Relaxed structures from a DFT study of the recoil ejection of O from the surface of initially bare W(110), then modified (added O: 1.2 per nm²)

They can include metastable forms, forms that only their symmetry keeps from distorting, and reference structures, such as a clean host or a free molecule. Many lattices were held, and may come from another functional. Learned potentials proposed many of the starting structures, and made any amorphous part.

A slab (1 O and 60 W atoms), relaxed in r2SCAN with the first 24 atoms held:
61
Lattice="10.4849 0 0 -3.8127 8.0879 0 0 0 24.1" pbc="T T F"
W 1.43 0.674 2
W 6.672 0.674 2
W -0.953 2.022 2
W 4.289 2.022 2
W 1.906 3.37 2
W 7.149 3.37 2
W -0.477 4.718 2
W 4.766 4.718 2
W -2.86 6.066 2
W 2.383 6.066 2
W 0 7.414 2
W 5.242 7.414 2
W 0 0 4.235
W 5.242 0 4.235
W 2.86 1.348 4.235
W 8.102 1.348 4.235
W 0.477 2.696 4.235
W 5.719 2.696 4.235
W -1.906 4.044 4.235
W 3.336 4.044 4.235
W 0.953 5.392 4.235
W 6.196 5.392 4.235
W -1.43 6.74 4.235
W 3.813 6.74 4.235
W 1.43 0.672 6.465
W 6.672 0.673 6.474
W -0.952 2.024 6.473
W 4.288 2.025 6.472
W 1.907 3.367 6.473
W 7.152 3.366 6.465
W -0.476 4.722 6.467
W 4.768 4.715 6.473
W 2.386 6.062 6.473
W 7.623 6.063 6.471
W -0.002 7.414 6.473
W 5.24 7.417 6.468
W 2.855 1.346 8.715
W 8.102 1.347 8.706
W 0.474 2.684 8.699
W 5.732 2.702 8.714
W -1.898 4.046 8.712
W 3.336 4.034 8.72
W 0.962 5.384 8.721
W 6.197 5.381 8.695
W -1.436 6.736 8.703
W 3.82 6.732 8.718
W 1.429 8.085 8.69
W 6.674 8.081 8.711
W 1.433 0.689 10.849
W 4.332 1.92 10.829
W 7.143 3.38 10.847
W -0.491 4.712 10.833
W 5.258 7.418 10.83
W 6.688 0.663 10.857
W -0.921 2.021 10.854
W 1.929 3.357 10.922
W 4.761 4.689 10.924
W 2.359 6.132 10.871
W 7.603 6.052 10.854
W -0.008 7.38 10.862
O 3.051 4.633 12.078
